Computed properties of Zr3Bi2As (Cmcm)

Zr3Bi2As was modelled from Hf3Bi2Sb (Cmcm; itself a constructed crystal) by replacing Hf by Zr, then replacing Sb by As.

How was it computed?
Our DFT code relaxed the cell in r2SCAN, with our DFT code's soft PAW datasets, plane waves to 500 eV, Gaussian smearing of 0.1 eV. A copy was also relaxed with the hybrid HSEsol (our DFT code), PBEsol (our DFT code) and the machine-learned potential PET-OMAD-S.

Computing times, on virtual CPUs of a shared AMD EPYC server
Method | k-points | One run
r2SCAN (our DFT code) | 9×9×2 | 1.8 min on 1 CPU
PBEsol (our DFT code) | 9×9×2 | 78 s on 1 CPU
r2SCAN+SOC (our DFT code) | 9×9×2 | 1.8 min on 4 CPUs
M11-L (VASP) | 9×9×2 | not given
HSEsol (our DFT code) | 9×9×2 | 74 s on 8 CPUs
PET-OMAD-S | n/a | under 1 s on 1 CPU
One run is the wall time to compute the 12-atom cell from scratch, at fixed geometry with those k-points, plus any analysis of its bands, orbitals and charges, which differs between methods.

HSEsol tends to make a metal's bands too wide and its moments too large, so a GGA is often nearer to measurement. HSEsol is HSE06's screened hybrid on PBEsol in place of PBE. The density of states is a broadened average over interpolated bands, and can be 20% or more from the value at the Fermi level itself.

Where are the atoms?
data_Zr3Bi2As
_symmetry_space_group_name_H-M 'Cmcm'
_symmetry_Int_Tables_number 63
_cell_length_a 3.69
_cell_length_b 10.558
_cell_length_c 14.355
_cell_angle_alpha 90
_cell_angle_beta 90
_cell_angle_gamma 90
loop_
_atom_site_label
_atom_site_fract_x
_atom_site_fract_y
_atom_site_fract_z
As1 0 0.1611 0.25
Zr1 0 0.1276 0.75
Zr2 0 0.5757 0.1192
Bi1 0 0.1414 0.5494

What is known of its stability?
At 0 K, PBEsol finds no imaginary vibration at the zone centre.

What does the calculation predict?
Formation energy (eV/atom): r2SCAN gives −0.728, PBEsol gives −0.695, PET-OMAD-S gives −0.700
Volume per atom (Å³): r2SCAN gives 23.30, HSEsol gives 22.36, PBEsol gives 22.55, PET-OMAD-S gives 22.54
Bulk modulus (GPa): r2SCAN gives 102, PBEsol gives 107, PET-OMAD-S gives 101
Density of states within 0.4 eV of E_F (states/eV per atom): r2SCAN gives 0.51, HSEsol gives 0.39, PBEsol gives 0.55
Shear modulus (GPa): r2SCAN gives 64, PBEsol gives 66, PET-OMAD-S gives 57
Debye temperature from elasticity (K): r2SCAN gives 307, PBEsol gives 309, PET-OMAD-S gives 288

It has no band gap in r2SCAN, and the states at the Fermi level are mainly Zr d. It has none in HSEsol either.